Relaxed structures from a DFT study of MeCHO adsorbed on TiN(111), with a full layer of NH in the places of the next N

They can include metastable forms and reference structures, such as a clean host or a free molecule. Learned potentials proposed many of the starting structures, and made any amorphous part.

A slab (C2H16N48O13Ti48), relaxed in r2SCAN+rVV10 with the first 48 atoms held:
127
Lattice="10.3475 0 0 -5.1737 8.9612 0 0 0 31" pbc="T T F"
O 1.725 0 5
O 6.898 0 5
O -0.862 1.494 5
O 4.311 1.494 5
O 1.725 2.987 5
O 6.898 2.987 5
O -0.862 4.481 5
O 4.311 4.481 5
O -3.449 5.974 5
O 1.725 5.974 5
O -0.862 7.468 5
O 4.311 7.468 5
Ti 3.449 0 5.95
Ti 8.623 0 5.95
Ti 0.862 1.494 5.95
Ti 6.036 1.494 5.95
Ti -1.725 2.987 5.95
Ti 3.449 2.987 5.95
Ti 0.862 4.481 5.95
Ti 6.036 4.481 5.95
Ti -1.725 5.974 5.95
Ti 3.449 5.974 5.95
Ti -4.311 7.468 5.95
Ti 0.862 7.468 5.95
N 0 0 7.17
N 5.174 0 7.17
N 2.587 1.494 7.17
N 7.761 1.494 7.17
N 0 2.987 7.17
N 5.174 2.987 7.17
N -2.587 4.481 7.17
N 2.587 4.481 7.17
N 0 5.974 7.17
N 5.174 5.974 7.17
N -2.587 7.468 7.17
N 2.587 7.468 7.17
Ti 1.725 0 8.389
Ti 6.898 0 8.389
Ti -0.862 1.494 8.389
Ti 4.311 1.494 8.389
Ti 1.725 2.987 8.389
Ti 6.898 2.987 8.389
Ti -0.862 4.481 8.389
Ti 4.311 4.481 8.389
Ti -3.449 5.974 8.389
Ti 1.725 5.974 8.389
Ti -0.862 7.468 8.389
Ti 4.311 7.468 8.389
N 3.45 0 9.61
N 8.622 0.001 9.609
N 0.862 1.495 9.61
N 6.036 1.494 9.61
N -1.724 2.988 9.612
N 3.449 2.988 9.61
N 0.861 4.481 9.613
N 6.037 4.481 9.61
N -1.723 5.974 9.612
N 3.448 5.974 9.61
N -4.311 7.468 9.609
N 0.861 7.467 9.612
Ti 0 0 10.828
Ti 5.173 0.002 10.836
Ti 2.587 1.496 10.832
Ti 7.76 1.491 10.836
Ti 0 2.989 10.841
Ti 5.174 2.988 10.831
Ti -2.583 4.48 10.84
Ti 2.59 4.482 10.835
Ti -0.002 5.973 10.845
Ti 5.172 5.975 10.828
Ti -2.586 7.47 10.834
Ti 2.589 7.468 10.833
N 1.726 0 12.046
N 6.899 2.986 12.05
N 4.31 4.481 12.049
N -3.447 5.975 12.047
N 4.31 7.467 12.048
N 6.899 0.002 12.05
N 4.311 1.494 12.051
N 9.484 1.494 12.05
N 1.726 2.988 12.052
N -0.863 4.481 12.065
N 1.727 5.972 12.052
N -0.865 7.467 12.056
Ti 8.628 0.008 13.284
Ti 0.868 1.485 13.272
Ti 6.04 1.504 13.285
Ti -1.722 2.998 13.297
Ti 3.447 2.984 13.283
Ti 0.865 4.48 13.296
Ti 6.027 4.487 13.268
Ti -1.722 5.979 13.309
Ti 3.449 5.978 13.29
Ti 0.871 7.481 13.273
Ti 6.034 7.466 13.269
Ti -1.72 8.957 13.29
N 5.177 0.002 14.355
N 2.585 1.49 14.355
N 7.761 1.496 14.36
N 0.003 2.98 14.357
N 5.173 2.99 14.353
N 2.586 4.48 14.362
N 7.751 4.482 14.355
N 0.007 5.98 14.356
N 5.175 5.974 14.352
N -2.591 7.47 14.356
N 2.587 7.47 14.357
N -5.171 8.96 14.352
H 5.172 0.01 15.369
H 2.579 1.471 15.37
H 7.752 1.476 15.375
H 0.051 2.842 15.361
H 5.165 3.002 15.368
H 2.615 4.465 15.376
H 7.594 4.471 15.357
H 5.221 5.974 15.367
H 0.111 6.052 15.361
H -2.721 7.464 15.363
H 2.606 7.468 15.371
H 5.187 8.915 15.366
H -0.695 4.386 16.517
H -1.134 6.84 17.135
C -1.812 5.974 17.314
O -3.009 6.136 17.329
C -1.129 4.659 17.488
H -1.831 3.888 17.801
H -0.302 4.748 18.196

A slab (C2H16N48O13Ti48), relaxed in r2SCAN+rVV10 with the first 48 atoms held:
127
Lattice="10.3475 0 0 -5.1737 8.9612 0 0 0 31" pbc="T T F"
O 1.725 0 5
O 6.898 0 5
O -0.862 1.494 5
O 4.311 1.494 5
O 1.725 2.987 5
O 6.898 2.987 5
O -0.862 4.481 5
O 4.311 4.481 5
O -3.449 5.974 5
O 1.725 5.974 5
O -0.862 7.468 5
O 4.311 7.468 5
Ti 3.449 0 5.95
Ti 8.623 0 5.95
Ti 0.862 1.494 5.95
Ti 6.036 1.494 5.95
Ti -1.725 2.987 5.95
Ti 3.449 2.987 5.95
Ti 0.862 4.481 5.95
Ti 6.036 4.481 5.95
Ti -1.725 5.974 5.95
Ti 3.449 5.974 5.95
Ti -4.311 7.468 5.95
Ti 0.862 7.468 5.95
N 0 0 7.17
N 5.174 0 7.17
N 2.587 1.494 7.17
N 7.761 1.494 7.17
N 0 2.987 7.17
N 5.174 2.987 7.17
N -2.587 4.481 7.17
N 2.587 4.481 7.17
N 0 5.974 7.17
N 5.174 5.974 7.17
N -2.587 7.468 7.17
N 2.587 7.468 7.17
Ti 1.725 0 8.389
Ti 6.898 0 8.389
Ti -0.862 1.494 8.389
Ti 4.311 1.494 8.389
Ti 1.725 2.987 8.389
Ti 6.898 2.987 8.389
Ti -0.862 4.481 8.389
Ti 4.311 4.481 8.389
Ti -3.449 5.974 8.389
Ti 1.725 5.974 8.389
Ti -0.862 7.468 8.389
Ti 4.311 7.468 8.389
N 3.45 0.001 9.609
N 8.623 0 9.612
N 0.862 1.494 9.611
N 6.037 1.493 9.611
N -1.724 2.986 9.611
N 3.449 2.988 9.611
N 0.863 4.481 9.611
N 6.036 4.481 9.609
N -1.724 5.974 9.609
N 3.448 5.975 9.612
N -4.312 7.468 9.61
N 0.863 7.468 9.612
Ti 5.173 0.003 10.835
Ti 10.345 0.001 10.839
Ti 2.589 1.494 10.832
Ti 7.761 1.493 10.839
Ti 0.002 2.987 10.836
Ti 5.176 2.99 10.832
Ti -2.586 4.482 10.829
Ti 2.586 4.481 10.837
Ti -0.003 5.973 10.833
Ti 5.172 5.975 10.835
Ti -2.582 7.469 10.829
Ti 2.589 7.469 10.843
N 1.727 0.001 12.046
N 6.898 2.987 12.048
N -3.447 5.973 12.043
N 6.901 0.002 12.056
N 4.311 1.493 12.051
N 9.484 1.492 12.056
N 1.725 2.988 12.051
N -0.862 4.482 12.051
N 4.311 4.481 12.052
N 1.726 5.973 12.053
N -0.864 7.468 12.05
N 4.308 7.469 12.059
Ti 8.629 0.006 13.315
Ti 0.865 1.505 13.279
Ti 6.035 1.49 13.283
Ti -1.72 2.995 13.278
Ti 3.453 2.987 13.281
Ti 0.867 4.491 13.288
Ti 6.041 4.476 13.277
Ti -1.727 5.979 13.284
Ti 3.462 5.976 13.301
Ti -4.311 7.469 13.267
Ti 0.859 7.472 13.272
Ti -1.731 8.96 13.288
N 5.182 5.968 14.348
N 0.008 0.003 14.354
N 2.584 1.493 14.357
N 7.759 1.498 14.363
N 0.002 2.992 14.354
N 5.176 2.984 14.354
N 2.588 4.481 14.36
N 7.758 4.481 14.356
N 0.001 5.977 14.355
N -2.594 7.467 14.357
N 2.584 7.466 14.36
N -0.002 8.959 14.354
H 2.582 1.476 15.371
H 7.709 1.595 15.371
H -0.006 2.983 15.368
H 5.168 2.991 15.368
H 2.584 4.444 15.374
H 7.743 4.496 15.371
H -0.034 5.971 15.369
H 5.313 5.965 15.353
H -2.655 7.445 15.37
H 2.466 7.404 15.364
H -5.036 8.95 15.359
H -0.031 8.947 15.368
H 8.465 0.052 16.66
H 3.736 6.528 17.055
O 5.618 7.183 17.331
C 4.423 7.365 17.313
C 3.757 8.67 17.592
H 9.648 0.451 17.939
H 2.952 8.536 18.319

A slab (C2H16N48O13Ti48), relaxed in r2SCAN+rVV10 with the first 48 atoms held:
127
Lattice="10.3475 0 0 -5.1737 8.9612 0 0 0 31" pbc="T T F"
O 1.725 0 5
O 6.898 0 5
O -0.862 1.494 5
O 4.311 1.494 5
O 1.725 2.987 5
O 6.898 2.987 5
O -0.862 4.481 5
O 4.311 4.481 5
O -3.449 5.974 5
O 1.725 5.974 5
O -0.862 7.468 5
O 4.311 7.468 5
Ti 3.449 0 5.95
Ti 8.623 0 5.95
Ti 0.862 1.494 5.95
Ti 6.036 1.494 5.95
Ti -1.725 2.987 5.95
Ti 3.449 2.987 5.95
Ti 0.862 4.481 5.95
Ti 6.036 4.481 5.95
Ti -1.725 5.974 5.95
Ti 3.449 5.974 5.95
Ti -4.311 7.468 5.95
Ti 0.862 7.468 5.95
N 0 0 7.17
N 5.174 0 7.17
N 2.587 1.494 7.17
N 7.761 1.494 7.17
N 0 2.987 7.17
N 5.174 2.987 7.17
N -2.587 4.481 7.17
N 2.587 4.481 7.17
N 0 5.974 7.17
N 5.174 5.974 7.17
N -2.587 7.468 7.17
N 2.587 7.468 7.17
Ti 1.725 0 8.389
Ti 6.898 0 8.389
Ti -0.862 1.494 8.389
Ti 4.311 1.494 8.389
Ti 1.725 2.987 8.389
Ti 6.898 2.987 8.389
Ti -0.862 4.481 8.389
Ti 4.311 4.481 8.389
Ti -3.449 5.974 8.389
Ti 1.725 5.974 8.389
Ti -0.862 7.468 8.389
Ti 4.311 7.468 8.389
N 8.624 0.001 9.609
N 0.862 1.494 9.61
N 6.036 1.495 9.609
N -1.725 2.989 9.612
N 3.45 2.988 9.61
N 0.862 4.481 9.61
N 6.037 4.481 9.613
N -1.725 5.974 9.612
N 3.45 5.974 9.61
N -4.311 7.467 9.612
N 0.862 7.467 9.609
N -1.725 8.96 9.61
Ti -0.002 0.004 10.835
Ti 5.175 0.003 10.829
Ti 2.587 1.494 10.832
Ti 7.76 1.492 10.832
Ti 0.002 2.989 10.835
Ti 5.173 2.985 10.836
Ti -2.587 4.485 10.844
Ti 2.588 4.481 10.832
Ti 0.002 5.974 10.834
Ti 5.175 5.975 10.841
Ti -2.589 7.467 10.84
Ti 2.588 7.469 10.829
N 6.899 0.002 12.048
N 4.313 1.495 12.049
N 1.724 5.973 12.046
N -0.863 7.466 12.047
N 1.723 0 12.05
N -0.861 1.492 12.05
N 1.725 2.988 12.052
N 6.896 2.986 12.052
N -0.861 4.484 12.056
N 4.312 4.479 12.051
N -3.448 5.975 12.065
N 4.312 7.47 12.051
Ti 3.459 0.011 13.269
Ti 0.87 1.492 13.285
Ti 6.04 1.499 13.29
Ti -1.718 2.98 13.272
Ti 3.448 2.996 13.283
Ti 0.857 4.485 13.29
Ti 6.034 4.487 13.297
Ti -1.722 5.977 13.308
Ti 3.439 5.98 13.272
Ti -4.304 7.468 13.295
Ti 0.862 7.477 13.269
Ti 3.454 8.959 13.284
N 5.173 0 14.353
N 2.589 1.494 14.354
N 7.763 1.494 14.356
N 0 2.984 14.355
N 5.174 2.989 14.361
N 2.585 4.485 14.356
N 7.762 4.473 14.356
N 0.004 5.977 14.356
N 5.167 5.976 14.357
N -2.58 7.476 14.356
N 2.585 7.467 14.352
N -5.171 8.96 14.36
H 2.602 1.476 15.368
H 7.753 1.46 15.37
H 0.007 2.964 15.369
H 5.149 2.954 15.375
H 7.776 4.328 15.358
H 2.571 4.481 15.37
H 5.025 5.987 15.361
H 0.062 6.076 15.364
H 2.542 7.462 15.366
H -2.515 7.596 15.36
H -0.023 8.903 15.366
H 5.162 8.96 15.375
H 6.746 5.845 16.517
H -1.254 5.003 17.141
C -1.671 6.021 17.319
O -0.938 6.981 17.333
C -3.152 6.08 17.49
H -3.473 7.07 17.809
H 6.86 5.313 18.193

A slab (C2H16N48O13Ti48), relaxed in rev-vdW-DF2 with the first 48 atoms held:
127
Lattice="10.362 0 0 -5.181 8.9737 0 0 0 31.0434" pbc="T T F"
O 1.727 0 5.007
O 6.908 0 5.007
O -0.863 1.496 5.007
O 4.317 1.496 5.007
O 1.727 2.991 5.007
O 6.908 2.991 5.007
O -0.863 4.487 5.007
O 4.317 4.487 5.007
O -3.454 5.982 5.007
O 1.727 5.982 5.007
O -0.863 7.479 5.007
O 4.317 7.479 5.007
Ti 3.454 0 5.958
Ti 8.635 0 5.958
Ti 0.863 1.496 5.958
Ti 6.045 1.496 5.958
Ti -1.727 2.991 5.958
Ti 3.454 2.991 5.958
Ti 0.863 4.487 5.958
Ti 6.045 4.487 5.958
Ti -1.727 5.982 5.958
Ti 3.454 5.982 5.958
Ti -4.317 7.479 5.958
Ti 0.863 7.479 5.958
N 0 0 7.18
N 5.181 0 7.18
N 2.591 1.496 7.18
N 7.772 1.496 7.18
N 0 2.991 7.18
N 5.181 2.991 7.18
N -2.591 4.487 7.18
N 2.591 4.487 7.18
N 0 5.982 7.18
N 5.181 5.982 7.18
N -2.591 7.479 7.18
N 2.591 7.479 7.18
Ti 1.727 0 8.401
Ti 6.908 0 8.401
Ti -0.863 1.496 8.401
Ti 4.317 1.496 8.401
Ti 1.727 2.991 8.401
Ti 6.908 2.991 8.401
Ti -0.863 4.487 8.401
Ti 4.317 4.487 8.401
Ti -3.454 5.982 8.401
Ti 1.727 5.982 8.401
Ti -0.863 7.479 8.401
Ti 4.317 7.479 8.401
N 3.455 0.001 9.623
N 8.635 0.001 9.623
N 0.864 1.497 9.623
N 6.045 1.496 9.623
N -1.726 2.992 9.625
N 3.454 2.992 9.623
N 0.863 4.488 9.625
N 6.046 4.487 9.623
N -1.726 5.982 9.625
N 3.453 5.983 9.623
N -4.317 7.479 9.622
N 0.863 7.478 9.625
Ti 0 0.001 10.845
Ti 2.591 1.499 10.848
Ti 5.182 2.993 10.848
Ti 5.18 5.984 10.845
Ti -2.589 7.482 10.85
Ti 2.593 7.48 10.849
Ti 5.181 0.003 10.852
Ti 7.771 1.495 10.851
Ti 0.001 2.993 10.855
Ti -2.588 4.487 10.854
Ti 2.593 4.489 10.851
Ti -0.001 5.983 10.858
N 1.728 0.001 12.063
N 6.909 0.002 12.066
N -0.865 1.497 12.067
N 4.317 1.496 12.068
N 1.728 2.993 12.068
N 6.909 2.991 12.066
N -0.864 4.488 12.078
N 4.316 4.488 12.066
N -3.452 5.983 12.063
N 1.729 5.982 12.068
N -0.865 7.479 12.071
N 4.317 7.479 12.065
Ti 8.639 0.008 13.299
Ti 0.868 1.489 13.29
Ti 6.047 1.505 13.299
Ti -1.726 3.001 13.309
Ti 3.453 2.989 13.298
Ti 0.866 4.486 13.309
Ti 6.037 4.493 13.287
Ti -1.725 5.988 13.318
Ti 3.454 5.986 13.304
Ti 0.872 7.49 13.29
Ti 6.043 7.478 13.285
Ti -1.724 8.97 13.305
N 0.002 0 14.378
N 5.184 0.002 14.381
N 2.589 1.493 14.382
N 7.772 1.5 14.385
N 0.002 2.987 14.382
N 5.181 2.994 14.38
N 2.59 4.487 14.387
N 7.765 4.49 14.381
N 0.005 5.988 14.38
N 5.183 5.984 14.379
N -2.594 7.48 14.38
N 2.59 7.481 14.383
H 5.181 0.011 15.405
H 2.583 1.475 15.405
H 7.765 1.481 15.409
H 0.031 2.879 15.399
H 5.175 3.003 15.404
H 2.617 4.475 15.41
H 7.649 4.489 15.397
H 0.088 6.047 15.397
H 5.221 5.987 15.403
H -2.704 7.469 15.398
H 2.607 7.48 15.406
H 5.196 8.935 15.402
H -0.579 4.392 16.794
H -0.967 6.88 17.313
O -2.9 6.285 17.414
C -1.708 6.052 17.469
C -1.112 4.7 17.712
H -1.886 3.962 17.954
H -0.36 4.756 18.514

A slab (C2H16N48O13Ti48), relaxed in vdW-DF2 with the first 48 atoms held:
127
Lattice="10.6041 0 0 -5.3021 9.1834 0 0 0 31.7688" pbc="T T F"
O 1.768 0 5.124
O 7.069 0 5.124
O -0.883 1.531 5.124
O 4.418 1.531 5.124
O 1.768 3.061 5.124
O 7.069 3.061 5.124
O -0.883 4.592 5.124
O 4.418 4.592 5.124
O -3.535 6.122 5.124
O 1.768 6.122 5.124
O -0.883 7.653 5.124
O 4.418 7.653 5.124
Ti 3.534 0 6.098
Ti 8.837 0 6.098
Ti 0.883 1.531 6.098
Ti 6.186 1.531 6.098
Ti -1.768 3.061 6.098
Ti 3.534 3.061 6.098
Ti 0.883 4.592 6.098
Ti 6.186 4.592 6.098
Ti -1.768 6.122 6.098
Ti 3.534 6.122 6.098
Ti -4.418 7.653 6.098
Ti 0.883 7.653 6.098
N 0 0 7.348
N 5.302 0 7.348
N 2.651 1.531 7.348
N 7.953 1.531 7.348
N 0 3.061 7.348
N 5.302 3.061 7.348
N -2.651 4.592 7.348
N 2.651 4.592 7.348
N 0 6.122 7.348
N 5.302 6.122 7.348
N -2.651 7.653 7.348
N 2.651 7.653 7.348
Ti 1.768 0 8.597
Ti 7.069 0 8.597
Ti -0.883 1.531 8.597
Ti 4.418 1.531 8.597
Ti 1.768 3.061 8.597
Ti 7.069 3.061 8.597
Ti -0.883 4.592 8.597
Ti 4.418 4.592 8.597
Ti -3.535 6.122 8.597
Ti 1.768 6.122 8.597
Ti -0.883 7.653 8.597
Ti 4.418 7.653 8.597
N 3.535 0.001 9.847
N 8.837 0.001 9.847
N 0.884 1.531 9.848
N 6.186 1.531 9.848
N -1.767 3.061 9.848
N 3.534 3.062 9.848
N 0.883 4.592 9.848
N 6.186 4.592 9.847
N -1.766 6.122 9.847
N 3.534 6.122 9.847
N -4.418 7.653 9.846
N 0.884 7.653 9.848
Ti 5.302 0.003 11.103
Ti 2.653 1.532 11.104
Ti 7.954 1.53 11.104
Ti 0.001 3.063 11.108
Ti 5.303 3.065 11.1
Ti -2.649 4.591 11.103
Ti 2.652 4.593 11.105
Ti 0 6.123 11.105
Ti 5.301 6.124 11.099
Ti -2.65 7.657 11.101
Ti 2.652 7.654 11.102
Ti -5.301 9.182 11.1
N 1.768 0 12.346
N 7.07 0.001 12.345
N -0.885 1.531 12.346
N 4.418 1.53 12.347
N 1.768 3.062 12.348
N 7.07 3.061 12.345
N 4.418 4.592 12.345
N -3.535 6.123 12.34
N 1.77 6.122 12.346
N -0.885 7.655 12.345
N 4.418 7.653 12.345
N -0.884 4.591 12.35
Ti 8.84 0.008 13.616
Ti 0.885 1.529 13.609
Ti 6.185 1.536 13.613
Ti -1.77 3.072 13.626
Ti 3.533 3.06 13.615
Ti 0.887 4.595 13.623
Ti 6.183 4.595 13.608
Ti -1.764 6.123 13.611
Ti 3.538 6.127 13.617
Ti -4.415 7.653 13.611
Ti 0.891 7.661 13.604
Ti -1.767 9.177 13.625
N 0 0 14.693
N 2.65 1.529 14.695
N 7.952 1.532 14.697
N 0 3.058 14.695
N 5.301 3.062 14.693
N 2.651 4.592 14.7
N 7.948 4.593 14.69
N 0.002 6.127 14.689
N 5.305 6.122 14.694
N -2.652 7.649 14.694
N 2.651 7.655 14.695
N 0.001 9.182 14.695
H 5.304 0.002 15.715
H 2.646 1.516 15.715
H 7.941 1.525 15.717
H -0.001 3.011 15.712
H 5.307 3.071 15.712
H 2.679 4.587 15.719
H 7.886 4.646 15.707
H 5.336 6.117 15.713
H 0.027 6.18 15.706
H -2.687 7.593 15.712
H 2.658 7.654 15.714
H 5.313 9.161 15.712
H 0.27 4.543 17.464
O -2.488 6.037 17.685
C -1.301 5.921 17.94
H -1.261 3.765 17.97
H -0.663 6.825 18.043
C -0.588 4.604 18.142
H -0.189 4.563 19.161
